Relaxed point defects in SiC (P3m1)

Each is one defect in a periodic cell, named by the atoms that it adds and removes. Nearby atoms may have rearranged, and its site needn't be the most stable one. Unless it was free, the lattice is the bulk crystal's, which may come from another functional.

One interstitial H atom (C190HSi190, charge -1), relaxed in r2SCAN:
381
Lattice="-10.7735 -7.9972 0 1.5391 -13.3287 0 -4.6172 2.6657 25.1819" pbc="T T T"
Si -9.246 -15.993 -0.002
Si -1.546 -13.32 -0.002
Si -3.078 -10.593 0.025
Si -4.556 -8.032 0.025
Si -1.597 -8.03 0.024
H -3.078 -8.886 0.633
C -7.697 -18.659 1.887
C -9.226 -15.993 1.888
C -6.156 -15.994 1.886
C -3.079 -15.996 1.886
C -7.693 -13.328 1.887
C -4.62 -13.337 1.888
C -1.536 -13.336 1.888
C -9.234 -10.66 1.886
C -6.155 -10.663 1.886
C -3.078 -10.71 1.92
C -0.001 -10.662 1.887
C -10.777 -7.998 1.887
C -7.703 -7.996 1.888
C -4.659 -7.974 1.92
C -1.498 -7.972 1.919
C -6.161 -5.325 1.888
C -3.078 -5.332 1.887
C 0.007 -5.325 1.888
C -1.537 -2.668 1.886
Si -3.077 -8.885 2.437
Si -9.237 -19.548 2.514
Si -7.693 -16.882 2.513
Si -4.619 -16.882 2.514
Si -9.232 -14.216 2.516
Si -6.155 -14.219 2.514
Si -3.078 -14.219 2.515
Si -10.77 -11.55 2.513
Si -4.616 -11.561 2.523
Si -1.539 -11.561 2.522
Si -7.693 -11.549 2.514
Si -9.237 -8.883 2.513
Si -6.164 -8.881 2.523
Si 0.008 -8.88 2.523
Si -7.697 -6.219 2.515
Si -4.625 -6.216 2.522
Si -1.53 -6.214 2.522
Si -3.077 -3.557 2.514
Si -1.54 -0.891 2.513
C -9.233 -19.549 4.413
C -7.694 -16.883 4.412
C -9.235 -14.218 4.415
C -6.156 -14.217 4.413
C -3.078 -14.215 4.414
C -10.773 -11.551 4.412
C -7.696 -11.552 4.413
C -4.621 -11.553 4.419
C -1.533 -11.552 4.418
C -9.234 -8.886 4.412
C -6.16 -8.89 4.419
C -3.077 -8.885 4.392
C 0.004 -8.889 4.419
C -7.693 -6.221 4.414
C -4.615 -6.215 4.418
C -1.54 -6.214 4.419
C -6.156 -3.554 4.412
C -3.078 -3.552 4.413
C -1.538 -0.888 4.412
Si -7.693 -18.661 5.032
Si -9.236 -15.997 5.035
Si -6.156 -15.994 5.032
Si -10.776 -13.329 5.035
Si -7.695 -13.329 5.032
Si -4.617 -13.326 5.035
Si -1.538 -13.325 5.035
Si -9.234 -10.663 5.032
Si -6.156 -10.663 5.037
Si -3.077 -10.651 5.023
Si 0.002 -10.663 5.038
Si -10.772 -7.997 5.032
Si -7.693 -7.999 5.035
Si -4.607 -8.003 5.023
Si -1.548 -8.002 5.023
Si -6.152 -5.332 5.035
Si -3.078 -5.33 5.037
Si -4.617 -2.664 5.032
Si -1.539 -2.665 5.032
C -9.232 -15.994 6.927
C -6.155 -15.994 6.924
C -10.772 -13.327 6.926
C -7.694 -13.328 6.924
C -4.616 -13.328 6.927
C -1.537 -13.328 6.926
C -9.233 -10.662 6.924
C -6.156 -10.663 6.928
C -3.076 -10.661 6.923
C 0.004 -10.663 6.929
C -10.771 -7.997 6.924
C -7.694 -7.997 6.927
C -4.615 -7.997 6.923
C -1.538 -7.997 6.923
C -9.232 -5.331 6.924
C -6.155 -5.33 6.926
C -3.077 -5.329 6.928
C -4.616 -2.664 6.924
C -1.538 -2.664 6.924
Si -9.232 -17.772 7.555
Si -10.774 -15.107 7.551
Si -7.694 -15.106 7.554
Si -4.616 -15.105 7.554
Si -9.233 -12.44 7.554
Si -6.155 -12.44 7.554
Si -3.076 -12.437 7.552
Si 0.002 -12.44 7.555
Si -10.772 -9.774 7.553
Si -7.694 -9.774 7.555
Si -4.615 -9.773 7.552
Si -1.538 -9.773 7.552
Si -9.232 -7.108 7.554
Si -6.153 -7.109 7.552
Si -3.076 -7.108 7.552
Si -7.693 -4.443 7.554
Si -4.615 -4.441 7.555
Si -1.538 -4.442 7.555
Si -3.077 -1.776 7.554
C -10.771 -15.105 9.45
C -7.693 -15.104 9.45
C -4.615 -15.105 9.45
C -9.232 -12.439 9.45
C -3.076 -12.438 9.45
C -10.771 -9.773 9.449
C -6.154 -7.107 9.45
C -3.076 -1.776 9.45
C -9.231 -17.77 9.451
C -6.155 -12.439 9.45
C -7.694 -9.773 9.451
C -4.615 -9.773 9.451
C -1.536 -9.773 9.451
C -12.309 -7.108 9.451
C -9.232 -7.107 9.45
C -3.076 -7.107 9.451
C -7.693 -4.441 9.45
C -4.615 -4.44 9.451
C -1.536 -4.441 9.451
Si -10.771 -18.659 10.072
Si -9.232 -15.993 10.072
Si -6.154 -15.993 10.073
Si -10.771 -13.327 10.072
Si -7.693 -13.327 10.073
Si -4.615 -13.327 10.072
Si -9.232 -10.661 10.073
Si -6.154 -10.661 10.072
Si -3.076 -10.661 10.072
Si -10.771 -7.996 10.073
Si -7.692 -7.996 10.073
Si -4.614 -7.996 10.073
Si -1.537 -7.996 10.073
Si -9.231 -5.33 10.073
Si -6.154 -5.33 10.073
Si -3.076 -5.33 10.072
Si -4.615 -2.664 10.073
Si -1.537 -2.664 10.073
Si -3.076 0.002 10.072
C -10.771 -18.659 11.961
C -9.232 -15.993 11.962
C -6.155 -15.993 11.962
C -10.772 -13.327 11.961
C -7.694 -13.327 11.962
C -4.615 -13.328 11.961
C -12.311 -10.661 11.962
C -9.233 -10.661 11.962
C -6.155 -10.661 11.962
C -3.076 -10.662 11.962
C -10.771 -7.996 11.962
C -7.694 -7.996 11.962
C -4.616 -7.996 11.962
C -1.537 -7.996 11.962
C -9.232 -5.33 11.962
C -6.155 -5.33 11.962
C -3.077 -5.33 11.962
C -4.616 -2.664 11.962
C -3.076 0.001 11.961
Si -10.771 -16.882 12.593
Si -7.693 -16.881 12.593
Si -9.233 -14.215 12.593
Si -6.154 -14.216 12.593
Si -10.772 -11.55 12.593
Si -7.694 -11.55 12.593
Si -4.615 -11.55 12.593
Si -1.537 -11.55 12.593
Si -12.311 -8.884 12.593
Si -9.233 -8.884 12.594
Si -6.154 -8.884 12.593
Si -3.076 -8.884 12.593
Si -10.772 -6.219 12.593
Si -7.693 -6.219 12.594
Si -4.615 -6.218 12.593
Si -1.537 -6.218 12.593
Si -6.155 -3.553 12.593
Si -3.076 -3.552 12.593
Si -4.615 -0.887 12.593
C -10.773 -16.883 14.486
C -12.312 -14.217 14.486
C -9.234 -14.217 14.486
C -6.156 -14.217 14.487
C -10.773 -11.551 14.486
C -7.695 -11.551 14.486
C -4.617 -11.551 14.486
C -1.539 -11.551 14.486
C -12.312 -8.886 14.487
C -9.234 -8.885 14.487
C -6.156 -8.885 14.487
C -3.078 -8.885 14.487
C -10.773 -6.22 14.487
C -7.695 -6.22 14.487
C -4.617 -6.22 14.487
C -9.234 -3.554 14.487
C -6.156 -3.554 14.487
C -3.078 -3.554 14.486
C -4.617 -0.888 14.486
Si -10.773 -18.66 15.113
Si -12.312 -15.994 15.113
Si -9.234 -15.994 15.112
Si -10.773 -13.329 15.113
Si -7.695 -13.328 15.112
Si -4.617 -13.328 15.112
Si -12.313 -10.663 15.112
Si -9.235 -10.663 15.112
Si -6.156 -10.663 15.112
Si -3.078 -10.663 15.112
Si -10.773 -7.997 15.113
Si -7.695 -7.997 15.113
Si -4.617 -7.997 15.113
Si -9.234 -5.331 15.113
Si -6.156 -5.332 15.113
Si -3.078 -5.332 15.113
Si -7.695 -2.666 15.113
Si -4.617 -2.665 15.112
Si -3.078 0 15.112
C -12.312 -15.995 16.999
C -9.234 -15.995 16.998
C -10.774 -13.329 16.999
C -7.695 -13.328 16.999
C -4.617 -13.329 16.999
C -12.313 -10.664 16.999
C -9.235 -10.663 16.998
C -6.156 -10.663 16.999
C -3.078 -10.663 16.999
C -10.773 -7.997 16.999
C -7.695 -7.997 16.999
C -4.618 -7.997 17
C -12.312 -5.332 16.999
C -9.234 -5.332 16.999
C -6.156 -5.332 16.999
C -3.078 -5.332 16.999
C -7.695 -2.666 16.999
C -4.617 -2.666 16.998
C -3.078 -0.001 16.999
Si -12.312 -17.772 17.628
Si -10.773 -15.107 17.628
Si -7.695 -15.106 17.627
Si -12.313 -12.441 17.628
Si -9.235 -12.44 17.628
Si -6.157 -12.44 17.628
Si -3.078 -12.441 17.628
Si -10.774 -9.775 17.627
Si -7.696 -9.775 17.628
Si -4.617 -9.775 17.628
Si -12.313 -7.11 17.628
Si -9.234 -7.109 17.63
Si -6.157 -7.109 17.63
Si -3.078 -7.11 17.628
Si -10.774 -4.443 17.628
Si -7.696 -4.444 17.63
Si -4.617 -4.444 17.628
Si -6.157 -1.777 17.627
Si -3.079 -1.778 17.628
C -12.312 -17.772 19.514
C -10.773 -15.107 19.513
C -7.696 -15.106 19.511
C -12.313 -12.441 19.513
C -9.234 -12.44 19.513
C -6.157 -12.441 19.513
C -13.852 -9.776 19.513
C -10.774 -9.776 19.511
C -7.695 -9.776 19.51
C -4.616 -9.776 19.512
C -12.313 -7.109 19.512
C -9.235 -7.11 19.514
C -6.155 -7.11 19.514
C -3.077 -7.11 19.512
C -10.774 -4.443 19.51
C -7.695 -4.443 19.514
C -4.617 -4.443 19.51
C -6.156 -1.777 19.511
C -4.617 0.888 19.513
Si -12.312 -14.219 20.148
Si -9.234 -14.218 20.148
Si -10.774 -11.553 20.148
Si -4.618 -11.553 20.148
Si -12.312 -8.887 20.148
Si -9.234 -8.889 20.148
Si -6.157 -8.889 20.148
Si -3.079 -8.887 20.148
Si -13.852 -6.221 20.148
Si -10.775 -6.219 20.148
Si -4.615 -6.219 20.148
Si -9.237 -3.555 20.148
Si -6.154 -3.554 20.148
Si -7.696 -0.89 20.148
Si -4.617 -0.89 20.148
Si -10.772 -16.885 20.15
Si -7.696 -11.551 20.15
Si -7.695 -6.221 20.152
Si -3.079 -3.556 20.15
C -10.771 -16.885 22.041
C -12.31 -14.218 22.038
C -9.235 -14.217 22.038
C -13.852 -11.553 22.041
C -10.773 -11.553 22.038
C -4.617 -11.554 22.038
C -7.695 -11.55 22.041
C -12.311 -8.886 22.039
C -9.233 -8.89 22.033
C -6.156 -8.89 22.033
C -3.079 -8.886 22.039
C -13.853 -6.22 22.038
C -10.776 -6.219 22.033
C -7.695 -6.22 22.041
C -4.613 -6.217 22.033
C -9.238 -3.553 22.033
C -6.152 -3.552 22.033
C -7.695 -0.889 22.039
C -4.615 -0.888 22.038
Si -12.312 -17.771 22.669
Si -10.772 -15.108 22.668
Si -12.313 -12.441 22.668
Si -9.233 -12.44 22.668
Si -6.157 -12.44 22.669
Si -13.85 -9.775 22.669
Si -10.771 -9.775 22.667
Si -7.694 -9.769 22.68
Si -4.619 -9.775 22.668
Si -12.312 -7.107 22.668
Si -9.241 -7.113 22.663
Si -6.148 -7.113 22.663
Si -3.078 -7.107 22.668
Si -10.768 -4.446 22.68
Si -7.694 -4.433 22.662
Si -4.621 -4.445 22.68
Si -9.235 -1.779 22.667
Si -6.154 -1.777 22.668
Si -4.617 0.889 22.667
C -9.273 -7.132 24.524
C -6.117 -7.13 24.523
C -7.694 -4.398 24.523
C -13.846 -15.106 24.553
C -10.769 -15.109 24.554
C -12.315 -12.444 24.554
C -9.235 -12.437 24.554
C -6.158 -12.439 24.555
C -13.851 -9.777 24.555
C -10.776 -9.78 24.553
C -7.696 -9.757 24.562
C -4.613 -9.781 24.554
C -12.32 -7.109 24.553
C -10.758 -4.454 24.561
C -4.632 -4.45 24.562
C -13.85 -4.442 24.555
C -9.238 -1.772 24.553
C -6.153 -1.77 24.553
C -4.617 0.888 24.553
Si -12.31 -15.992 25.178
Si -10.774 -13.33 25.178
Si -7.698 -13.328 25.178
Si -12.31 -10.666 25.178
Si -9.226 -10.654 25.179
Si -13.853 -7.997 25.178
Si -10.781 -8.001 25.173
Si -4.611 -8.002 25.173
Si -12.302 -5.33 25.179
Si -10.767 -2.678 25.179
Si -7.695 -2.657 25.173
Si -4.62 -2.675 25.179
Si -6.156 0.002 25.178
Si -4.615 2.664 25.179

One interstitial H atom (C190HSi190, atomic moments summing to 0.5 μB), relaxed in r2SCAN:
381
Lattice="-10.7735 -7.9972 0 1.5391 -13.3287 0 -4.6172 2.6657 25.1819" pbc="T T T"
H -3.08 -8.888 0.627
C -7.694 -18.66 1.885
C -9.23 -15.994 1.885
C -6.155 -15.993 1.885
C -3.078 -15.993 1.885
C -7.695 -13.328 1.885
C -4.618 -13.33 1.885
C -1.537 -13.33 1.885
C -9.233 -10.662 1.885
C -6.156 -10.663 1.885
C -3.077 -10.684 1.9
C 0.002 -10.662 1.885
C -10.773 -7.997 1.885
C -7.698 -7.996 1.885
C -4.635 -7.985 1.901
C -1.52 -7.985 1.9
C -6.157 -5.328 1.885
C -3.077 -5.329 1.886
C 0.003 -5.328 1.885
C -1.538 -2.665 1.885
Si -9.232 -19.549 2.517
Si -7.693 -16.882 2.516
Si -4.617 -16.881 2.516
Si -9.233 -14.217 2.517
Si -6.156 -14.217 2.516
Si -3.077 -14.216 2.516
Si -7.695 -11.551 2.517
Si -4.621 -11.556 2.521
Si -1.533 -11.556 2.521
Si -10.772 -11.549 2.516
Si -9.235 -8.885 2.516
Si -6.163 -8.886 2.521
Si -3.077 -8.885 2.515
Si 0.008 -8.886 2.521
Si -7.694 -6.219 2.516
Si -4.619 -6.212 2.521
Si -1.535 -6.212 2.521
Si -3.077 -3.551 2.517
Si -1.538 -0.888 2.516
C -9.232 -19.548 4.411
C -7.693 -16.882 4.411
C -9.233 -14.216 4.411
C -6.155 -14.216 4.411
C -3.076 -14.215 4.411
C -7.694 -11.55 4.411
C -4.617 -11.551 4.414
C -1.535 -11.551 4.414
C -10.772 -11.55 4.411
C -9.233 -8.885 4.411
C -6.157 -8.885 4.414
C -3.076 -8.884 4.416
C 0.004 -8.885 4.414
C -7.693 -6.219 4.411
C -4.615 -6.216 4.414
C -1.538 -6.216 4.414
C -6.155 -3.552 4.411
C -3.077 -3.552 4.411
C -1.537 -0.887 4.411
Si -7.693 -18.659 5.035
Si -9.232 -15.993 5.036
Si -6.155 -15.993 5.036
Si -10.771 -13.326 5.037
Si -7.694 -13.327 5.035
Si -4.616 -13.328 5.036
Si -1.537 -13.328 5.036
Si -9.233 -10.662 5.035
Si -6.155 -10.662 5.037
Si -3.076 -10.662 5.035
Si 0.003 -10.662 5.037
Si -10.772 -7.996 5.035
Si -7.695 -7.996 5.036
Si -4.616 -7.996 5.035
Si -1.537 -7.995 5.036
Si -6.155 -5.329 5.036
Si -3.077 -5.329 5.037
Si -4.616 -2.664 5.035
Si -1.537 -2.664 5.035
C -9.233 -15.994 6.924
C -6.155 -15.994 6.923
C -10.772 -13.327 6.924
C -7.694 -13.328 6.923
C -4.616 -13.328 6.924
C -1.538 -13.329 6.924
C -9.233 -10.662 6.923
C -6.156 -10.663 6.924
C -3.077 -10.662 6.924
C 0.002 -10.663 6.924
C -10.772 -7.997 6.923
C -7.695 -7.997 6.924
C -4.616 -7.996 6.924
C -1.538 -7.996 6.924
C -9.233 -5.331 6.923
C -6.155 -5.33 6.924
C -3.077 -5.33 6.924
C -4.616 -2.665 6.923
C -1.538 -2.665 6.923
Si -9.233 -17.771 7.555
Si -10.772 -15.105 7.555
Si -7.694 -15.105 7.555
Si -4.616 -15.105 7.555
Si -9.233 -12.439 7.555
Si -6.155 -12.44 7.555
Si -3.077 -12.44 7.555
Si 0.001 -12.44 7.555
Si -10.772 -9.774 7.555
Si -7.694 -9.774 7.555
Si -4.616 -9.774 7.555
Si -1.538 -9.774 7.555
Si -9.233 -7.108 7.555
Si -6.155 -7.108 7.555
Si -3.077 -7.108 7.555
Si -7.694 -4.442 7.555
Si -4.616 -4.442 7.555
Si -1.538 -4.442 7.555
Si -3.077 -1.777 7.555
C -9.234 -17.771 9.448
C -10.773 -15.106 9.449
C -7.694 -15.105 9.449
C -4.616 -15.106 9.448
C -9.233 -12.44 9.448
C -6.155 -12.44 9.448
C -3.077 -12.44 9.448
C -10.773 -9.774 9.448
C -7.695 -9.774 9.448
C -4.616 -9.774 9.448
C -1.538 -9.774 9.449
C -12.312 -7.109 9.449
C -9.234 -7.108 9.448
C -6.155 -7.108 9.448
C -3.077 -7.108 9.449
C -7.695 -4.442 9.448
C -4.617 -4.442 9.449
C -1.538 -4.442 9.449
C -3.077 -1.777 9.448
Si -10.773 -18.66 10.073
Si -9.234 -15.994 10.073
Si -6.155 -15.994 10.073
Si -10.773 -13.328 10.073
Si -7.694 -13.328 10.073
Si -4.616 -13.328 10.073
Si -9.234 -10.662 10.073
Si -6.156 -10.663 10.073
Si -3.077 -10.662 10.073
Si -10.773 -7.997 10.073
Si -7.694 -7.997 10.073
Si -4.616 -7.997 10.073
Si -1.538 -7.997 10.073
Si -9.234 -5.331 10.073
Si -6.156 -5.331 10.073
Si -3.077 -5.331 10.073
Si -4.617 -2.665 10.073
Si -1.538 -2.665 10.073
Si -3.077 0 10.073
C -10.772 -18.659 11.96
C -9.233 -15.993 11.96
C -6.155 -15.993 11.96
C -10.772 -13.327 11.96
C -7.694 -13.327 11.96
C -4.616 -13.327 11.96
C -12.311 -10.662 11.96
C -9.233 -10.662 11.96
C -6.155 -10.662 11.96
C -3.077 -10.662 11.961
C -10.772 -7.996 11.96
C -7.694 -7.996 11.96
C -4.616 -7.996 11.96
C -1.538 -7.996 11.961
C -9.233 -5.33 11.96
C -6.155 -5.33 11.96
C -3.077 -5.33 11.96
C -4.616 -2.664 11.96
C -3.077 0.001 11.96
Si -10.772 -16.882 12.592
Si -7.694 -16.882 12.592
Si -9.233 -14.216 12.592
Si -6.155 -14.216 12.592
Si -10.772 -11.55 12.592
Si -7.694 -11.55 12.592
Si -4.616 -11.55 12.592
Si -1.538 -11.55 12.592
Si -12.311 -8.884 12.592
Si -9.233 -8.884 12.592
Si -6.155 -8.884 12.592
Si -3.077 -8.884 12.592
Si -10.772 -6.219 12.592
Si -7.694 -6.219 12.592
Si -4.616 -6.219 12.592
Si -1.538 -6.219 12.592
Si -6.155 -3.553 12.592
Si -3.077 -3.553 12.592
Si -4.616 -0.887 12.592
C -10.772 -16.881 14.485
C -12.311 -14.216 14.485
C -9.233 -14.216 14.485
C -6.155 -14.216 14.485
C -10.772 -11.55 14.485
C -7.694 -11.55 14.485
C -4.616 -11.55 14.485
C -1.538 -11.55 14.485
C -12.311 -8.885 14.485
C -9.233 -8.885 14.485
C -6.155 -8.884 14.485
C -3.076 -8.884 14.486
C -10.772 -6.219 14.485
C -7.694 -6.219 14.485
C -4.616 -6.219 14.485
C -9.233 -3.553 14.485
C -6.155 -3.553 14.485
C -3.077 -3.553 14.485
C -4.616 -0.887 14.485
Si -10.772 -18.659 15.11
Si -12.311 -15.993 15.111
Si -9.233 -15.993 15.11
Si -10.772 -13.327 15.111
Si -7.694 -13.328 15.11
Si -4.616 -13.328 15.11
Si -12.311 -10.662 15.11
Si -9.233 -10.662 15.11
Si -6.155 -10.662 15.11
Si -3.077 -10.662 15.11
Si -10.772 -7.996 15.11
Si -7.694 -7.996 15.11
Si -4.616 -7.996 15.11
Si -9.233 -5.33 15.11
Si -6.155 -5.33 15.11
Si -3.077 -5.33 15.11
Si -7.694 -2.665 15.11
Si -4.616 -2.664 15.11
Si -3.077 0.001 15.11
C -12.312 -15.994 16.998
C -9.234 -15.994 16.998
C -10.773 -13.328 16.998
C -7.695 -13.328 16.998
C -4.617 -13.328 16.998
C -12.312 -10.663 16.998
C -9.234 -10.663 16.998
C -6.156 -10.663 16.998
C -3.078 -10.663 16.998
C -10.773 -7.997 16.998
C -7.695 -7.997 16.998
C -4.616 -7.997 16.998
C -12.312 -5.331 16.998
C -9.234 -5.331 16.997
C -6.155 -5.331 16.998
C -3.077 -5.331 16.998
C -7.695 -2.665 16.998
C -4.616 -2.665 16.998
C -3.078 0 16.998
Si -12.312 -17.771 17.625
Si -10.773 -15.106 17.625
Si -7.695 -15.106 17.624
Si -12.312 -12.44 17.625
Si -9.234 -12.44 17.625
Si -6.156 -12.44 17.625
Si -3.078 -12.44 17.625
Si -10.773 -9.774 17.624
Si -7.695 -9.775 17.623
Si -4.617 -9.774 17.624
Si -12.312 -7.109 17.624
Si -9.234 -7.109 17.624
Si -6.156 -7.109 17.624
Si -3.078 -7.108 17.624
Si -10.773 -4.443 17.623
Si -7.695 -4.443 17.624
Si -4.617 -4.443 17.624
Si -6.156 -1.777 17.624
Si -3.078 -1.777 17.625
C -12.314 -17.773 19.513
C -10.774 -15.107 19.513
C -7.696 -15.107 19.512
C -12.313 -12.441 19.513
C -9.235 -12.441 19.513
C -6.157 -12.442 19.513
C -13.852 -9.775 19.513
C -10.774 -9.776 19.512
C -7.696 -9.776 19.511
C -4.618 -9.776 19.512
C -12.314 -7.11 19.512
C -9.235 -7.11 19.512
C -6.156 -7.11 19.512
C -3.079 -7.11 19.512
C -10.775 -4.444 19.511
C -7.696 -4.444 19.512
C -4.617 -4.444 19.511
C -6.157 -1.778 19.512
C -4.618 0.888 19.513
Si -10.775 -16.884 20.143
Si -12.313 -14.218 20.144
Si -9.235 -14.219 20.143
Si -10.774 -11.553 20.144
Si -7.696 -11.553 20.143
Si -4.618 -11.553 20.144
Si -12.313 -8.887 20.143
Si -9.235 -8.888 20.141
Si -6.157 -8.888 20.142
Si -3.079 -8.887 20.144
Si -13.853 -6.221 20.144
Si -10.775 -6.22 20.141
Si -7.696 -6.221 20.142
Si -4.617 -6.22 20.142
Si -9.236 -3.555 20.142
Si -6.156 -3.555 20.142
Si -3.079 -3.555 20.143
Si -7.696 -0.89 20.143
Si -4.618 -0.89 20.144
C -10.776 -16.884 22.037
C -12.313 -14.218 22.038
C -9.236 -14.219 22.037
C -13.852 -11.552 22.037
C -10.774 -11.553 22.038
C -7.696 -11.554 22.037
C -4.618 -11.554 22.038
C -12.313 -8.887 22.038
C -9.235 -8.889 22.034
C -6.157 -8.889 22.035
C -3.079 -8.887 22.038
C -13.853 -6.221 22.038
C -10.776 -6.22 22.034
C -7.696 -6.221 22.036
C -4.616 -6.22 22.035
C -9.238 -3.554 22.035
C -6.155 -3.554 22.035
C -7.696 -0.89 22.038
C -4.618 -0.889 22.038
Si -12.314 -17.773 22.663
Si -10.775 -15.107 22.663
Si -12.313 -12.441 22.663
Si -9.235 -12.442 22.663
Si -6.157 -12.442 22.663
Si -13.852 -9.775 22.663
Si -10.775 -9.776 22.662
Si -7.696 -9.777 22.661
Si -4.618 -9.776 22.662
Si -12.314 -7.11 22.662
Si -9.239 -7.112 22.653
Si -6.154 -7.111 22.653
Si -3.078 -7.11 22.663
Si -10.776 -4.444 22.661
Si -7.696 -4.44 22.653
Si -4.617 -4.443 22.662
Si -9.236 -1.778 22.662
Si -6.157 -1.778 22.663
Si -4.618 0.887 22.663
C -7.696 -9.779 24.549
C -9.252 -7.12 24.535
C -6.139 -7.119 24.535
C -10.778 -4.442 24.549
C -7.695 -4.422 24.535
C -4.613 -4.441 24.55
C -13.849 -15.107 24.552
C -10.773 -15.106 24.552
C -12.313 -12.441 24.552
C -9.235 -12.44 24.551
C -6.157 -12.44 24.552
C -13.851 -9.775 24.552
C -10.775 -9.777 24.551
C -4.616 -9.778 24.552
C -12.316 -7.109 24.551
C -13.852 -4.443 24.552
C -9.236 -1.775 24.552
C -6.155 -1.775 24.552
C -4.618 0.888 24.552
Si -12.311 -15.995 25.178
Si -13.851 -13.329 25.178
Si -10.774 -13.329 25.178
Si -7.696 -13.327 25.178
Si -12.313 -10.665 25.178
Si -9.235 -10.664 25.178
Si -6.156 -10.664 25.178
Si -13.853 -7.997 25.178
Si -10.781 -8.001 25.177
Si -7.695 -7.997 25.178
Si -4.611 -8.002 25.177
Si -12.314 -5.332 25.178
Si -9.234 -5.332 25.179
Si -6.157 -5.331 25.178
Si -10.774 -2.666 25.178
Si -7.696 -2.658 25.178
Si -4.617 -2.665 25.178
Si -6.156 0.001 25.178
Si -4.617 2.664 25.178
